Relaxed structures from a DFT study of HCN adsorbed on Ru(10-11)

They can include metastable forms and reference structures, such as a clean host or a free molecule. Learned potentials proposed many of the starting structures, and made any amorphous part.

A slab (CHNRu56), relaxed in rev-vdW-DF2 with the first 28 atoms held:
59
Lattice="9.7555 0 0 -4.8777 9.4871 0 0 0 22.5" pbc="T T F"
Ru 3.493 0 6
Ru 8.371 1.355 6
Ru 3.493 2.711 6
Ru -1.385 4.066 6
Ru 3.493 5.421 6
Ru -1.385 6.777 6
Ru 3.493 8.132 6
Ru 0.866 0 6.343
Ru 5.743 1.355 6.343
Ru 0.866 2.711 6.343
Ru 5.744 4.066 6.343
Ru 0.866 5.421 6.343
Ru 5.744 6.777 6.343
Ru 0.866 8.132 6.343
Ru 7.241 0 8.058
Ru 2.363 1.355 8.058
Ru 7.241 2.711 8.058
Ru 2.363 4.066 8.058
Ru -2.515 5.421 8.058
Ru 2.363 6.777 8.058
Ru -2.515 8.132 8.058
Ru 4.614 0 8.401
Ru -0.264 1.355 8.401
Ru 4.614 2.711 8.401
Ru -0.264 4.066 8.401
Ru 4.614 5.421 8.401
Ru -0.264 6.777 8.401
Ru 4.614 8.132 8.401
Ru 1.235 2.725 10.121
Ru 6.1 4.071 10.15
Ru 6.117 6.777 10.121
Ru 1.23 0.005 10.166
Ru 6.112 1.358 10.162
Ru 1.224 5.431 10.153
Ru 1.232 8.143 10.16
Ru 8.364 0.003 10.492
Ru 3.478 1.369 10.469
Ru 8.351 2.699 10.506
Ru 3.478 4.084 10.481
Ru -1.398 5.415 10.485
Ru 3.473 6.799 10.505
Ru -1.401 8.131 10.47
Ru 4.974 0.007 12.118
Ru 5.005 2.724 12.14
Ru 0.129 4.073 12.14
Ru 5.006 5.431 12.139
Ru 0.135 6.775 12.14
Ru 0.159 1.34 12.22
Ru 5.032 8.159 12.222
Ru 2.418 0.004 12.435
Ru 2.331 2.71 12.416
Ru 7.212 4.096 12.426
Ru 2.339 5.399 12.432
Ru -2.544 6.792 12.414
Ru 7.223 1.447 12.511
Ru 2.343 8.058 12.509
N 7.817 0.007 13.711
C 9.184 0.008 13.71
H 9.678 0.011 14.696

A slab (CHNRu56), relaxed in rev-vdW-DF2 with the first 28 atoms held:
59
Lattice="9.7555 0 0 -4.8777 9.4871 0 0 0 22.5" pbc="T T F"
Ru 3.493 0 6
Ru 8.371 1.355 6
Ru 3.493 2.711 6
Ru -1.385 4.066 6
Ru 3.493 5.421 6
Ru -1.385 6.777 6
Ru 3.493 8.132 6
Ru 0.866 0 6.343
Ru 5.743 1.355 6.343
Ru 0.866 2.711 6.343
Ru 5.744 4.066 6.343
Ru 0.866 5.421 6.343
Ru 5.744 6.777 6.343
Ru 0.866 8.132 6.343
Ru 7.241 0 8.058
Ru 2.363 1.355 8.058
Ru 7.241 2.711 8.058
Ru 2.363 4.066 8.058
Ru -2.515 5.421 8.058
Ru 2.363 6.777 8.058
Ru -2.515 8.132 8.058
Ru 4.614 0 8.401
Ru -0.264 1.355 8.401
Ru 4.614 2.711 8.401
Ru -0.264 4.066 8.401
Ru 4.614 5.421 8.401
Ru -0.264 6.777 8.401
Ru 4.614 8.132 8.401
Ru 1.223 0.005 10.149
Ru 1.24 2.711 10.121
Ru 1.234 8.146 10.121
Ru 6.103 1.365 10.153
Ru 6.111 4.077 10.16
Ru 1.23 5.426 10.166
Ru 6.112 6.779 10.162
Ru 8.356 0.018 10.481
Ru 3.481 1.349 10.485
Ru -1.403 2.733 10.505
Ru 3.477 4.065 10.47
Ru -1.391 5.424 10.492
Ru 3.478 6.79 10.469
Ru -1.405 8.121 10.506
Ru 5.007 0.008 12.14
Ru 0.129 1.364 12.14
Ru 5.014 2.71 12.139
Ru 4.975 5.428 12.119
Ru 5.005 8.145 12.139
Ru 0.155 4.094 12.222
Ru 0.16 6.761 12.22
Ru 2.334 0.03 12.426
Ru 7.218 1.333 12.432
Ru 2.335 2.727 12.413
Ru 2.417 5.426 12.434
Ru 2.331 8.132 12.416
Ru 7.22 3.992 12.509
Ru -2.532 6.87 12.512
N -1.944 5.428 13.714
C -0.578 5.428 13.709
H -0.08 5.432 14.693

A slab (CHNRu56), relaxed in rev-vdW-DF2 with the first 28 atoms held:
59
Lattice="9.7555 0 0 -4.8777 9.4871 0 0 0 22.5" pbc="T T F"
Ru 3.493 0 6
Ru 8.371 1.355 6
Ru 3.493 2.711 6
Ru -1.385 4.066 6
Ru 3.493 5.421 6
Ru -1.385 6.777 6
Ru 3.493 8.132 6
Ru 0.866 0 6.343
Ru 5.743 1.355 6.343
Ru 0.866 2.711 6.343
Ru 5.744 4.066 6.343
Ru 0.866 5.421 6.343
Ru 5.744 6.777 6.343
Ru 0.866 8.132 6.343
Ru 7.241 0 8.058
Ru 2.363 1.355 8.058
Ru 7.241 2.711 8.058
Ru 2.363 4.066 8.058
Ru -2.515 5.421 8.058
Ru 2.363 6.777 8.058
Ru -2.515 8.132 8.058
Ru 4.614 0 8.401
Ru -0.264 1.355 8.401
Ru 4.614 2.711 8.401
Ru -0.264 4.066 8.401
Ru 4.614 5.421 8.401
Ru -0.264 6.777 8.401
Ru 4.614 8.132 8.401
Ru 6.115 1.362 10.145
Ru 1.219 5.429 10.149
Ru 1.24 0.002 10.166
Ru 1.24 2.724 10.166
Ru 6.1 4.065 10.155
Ru 6.098 6.784 10.151
Ru 1.223 8.149 10.156
Ru 3.492 1.359 10.469
Ru -1.382 2.72 10.476
Ru 3.478 4.073 10.488
Ru -1.408 5.435 10.482
Ru 3.472 6.772 10.481
Ru -1.399 8.132 10.483
Ru 3.497 9.486 10.478
Ru 5.028 0.001 12.131
Ru 5.031 2.719 12.13
Ru 0.114 4.108 12.139
Ru 5.018 5.415 12.142
Ru 0.139 6.796 12.141
Ru 4.986 8.101 12.14
Ru 0.141 1.364 12.17
Ru 7.23 1.363 12.413
Ru 7.228 4.061 12.429
Ru 2.342 5.445 12.422
Ru -2.533 6.772 12.426
Ru 2.352 8.152 12.432
Ru 2.359 2.819 12.515
Ru -2.517 9.395 12.512
C 1.323 1.342 13.895
N 2.671 1.366 13.875
H 0.779 1.327 14.852

A slab (CHNRu56), relaxed in rev-vdW-DF2 with the first 28 atoms held:
59
Lattice="9.7555 0 0 -4.8777 9.4871 0 0 0 22.5" pbc="T T F"
Ru 3.493 0 6
Ru 8.371 1.355 6
Ru 3.493 2.711 6
Ru -1.385 4.066 6
Ru 3.493 5.421 6
Ru -1.385 6.777 6
Ru 3.493 8.132 6
Ru 0.866 0 6.343
Ru 5.743 1.355 6.343
Ru 0.866 2.711 6.343
Ru 5.744 4.066 6.343
Ru 0.866 5.421 6.343
Ru 5.744 6.777 6.343
Ru 0.866 8.132 6.343
Ru 7.241 0 8.058
Ru 2.363 1.355 8.058
Ru 7.241 2.711 8.058
Ru 2.363 4.066 8.058
Ru -2.515 5.421 8.058
Ru 2.363 6.777 8.058
Ru -2.515 8.132 8.058
Ru 4.614 0 8.401
Ru -0.264 1.355 8.401
Ru 4.614 2.711 8.401
Ru -0.264 4.066 8.401
Ru 4.614 5.421 8.401
Ru -0.264 6.777 8.401
Ru 4.614 8.132 8.401
Ru 6.113 1.369 10.124
Ru 1.235 5.424 10.129
Ru 6.1 6.794 10.128
Ru -3.665 9.482 10.121
Ru 1.216 2.712 10.153
Ru 6.096 4.082 10.152
Ru 1.228 8.132 10.177
Ru 8.354 0.004 10.48
Ru 3.482 1.341 10.496
Ru 8.349 2.724 10.477
Ru 3.474 4.059 10.48
Ru -1.395 5.436 10.491
Ru 3.476 6.777 10.48
Ru -1.405 8.138 10.492
Ru 0.129 1.359 12.141
Ru 5.006 2.733 12.139
Ru 0.135 4.048 12.141
Ru 5.008 5.43 12.141
Ru 5.03 8.136 12.136
Ru 5.023 0.013 12.212
Ru 0.166 6.785 12.246
Ru 7.214 1.368 12.414
Ru 2.339 2.724 12.421
Ru 7.215 4.055 12.423
Ru 2.342 5.414 12.424
Ru 2.415 8.142 12.443
Ru 2.349 0.073 12.513
Ru -2.518 6.729 12.507
N -1.086 7.416 13.664
C -1.08 8.769 13.785
H -0.935 9.203 14.789

A slab (CHNRu56), relaxed in rev-vdW-DF2 with the first 28 atoms held:
59
Lattice="9.7555 0 0 -4.8777 9.4871 0 0 0 22.5" pbc="T T F"
Ru 3.493 0 6
Ru 8.371 1.355 6
Ru 3.493 2.711 6
Ru -1.385 4.066 6
Ru 3.493 5.421 6
Ru -1.385 6.777 6
Ru 3.493 8.132 6
Ru 0.866 0 6.343
Ru 5.743 1.355 6.343
Ru 0.866 2.711 6.343
Ru 5.744 4.066 6.343
Ru 0.866 5.421 6.343
Ru 5.744 6.777 6.343
Ru 0.866 8.132 6.343
Ru 7.241 0 8.058
Ru 2.363 1.355 8.058
Ru 7.241 2.711 8.058
Ru 2.363 4.066 8.058
Ru -2.515 5.421 8.058
Ru 2.363 6.777 8.058
Ru -2.515 8.132 8.058
Ru 4.614 0 8.401
Ru -0.264 1.355 8.401
Ru 4.614 2.711 8.401
Ru -0.264 4.066 8.401
Ru 4.614 5.421 8.401
Ru -0.264 6.777 8.401
Ru 4.614 8.132 8.401
Ru 1.22 0.01 10.148
Ru 1.231 2.715 10.147
Ru 6.112 1.356 10.151
Ru 6.115 4.091 10.153
Ru 1.211 5.425 10.153
Ru 6.097 6.782 10.153
Ru 1.217 8.139 10.157
Ru 3.487 1.351 10.488
Ru -1.4 2.73 10.461
Ru 3.494 4.054 10.49
Ru -1.404 5.438 10.489
Ru 3.465 6.783 10.486
Ru -1.399 8.136 10.504
Ru 3.479 9.474 10.466
Ru 0.119 1.36 12.131
Ru 0.128 4.073 12.138
Ru 4.984 5.462 12.14
Ru 5.007 8.146 12.143
Ru 4.994 0.002 12.186
Ru 4.993 2.72 12.183
Ru 0.135 6.771 12.156
Ru 2.324 0.011 12.423
Ru 2.322 2.706 12.422
Ru 2.339 5.412 12.425
Ru -2.541 6.782 12.429
Ru 2.353 8.1 12.422
Ru 7.26 1.305 12.476
Ru 7.254 4.12 12.495
N 6.393 2.771 13.769
C 5.729 1.617 13.902
H 5.388 1.23 14.869
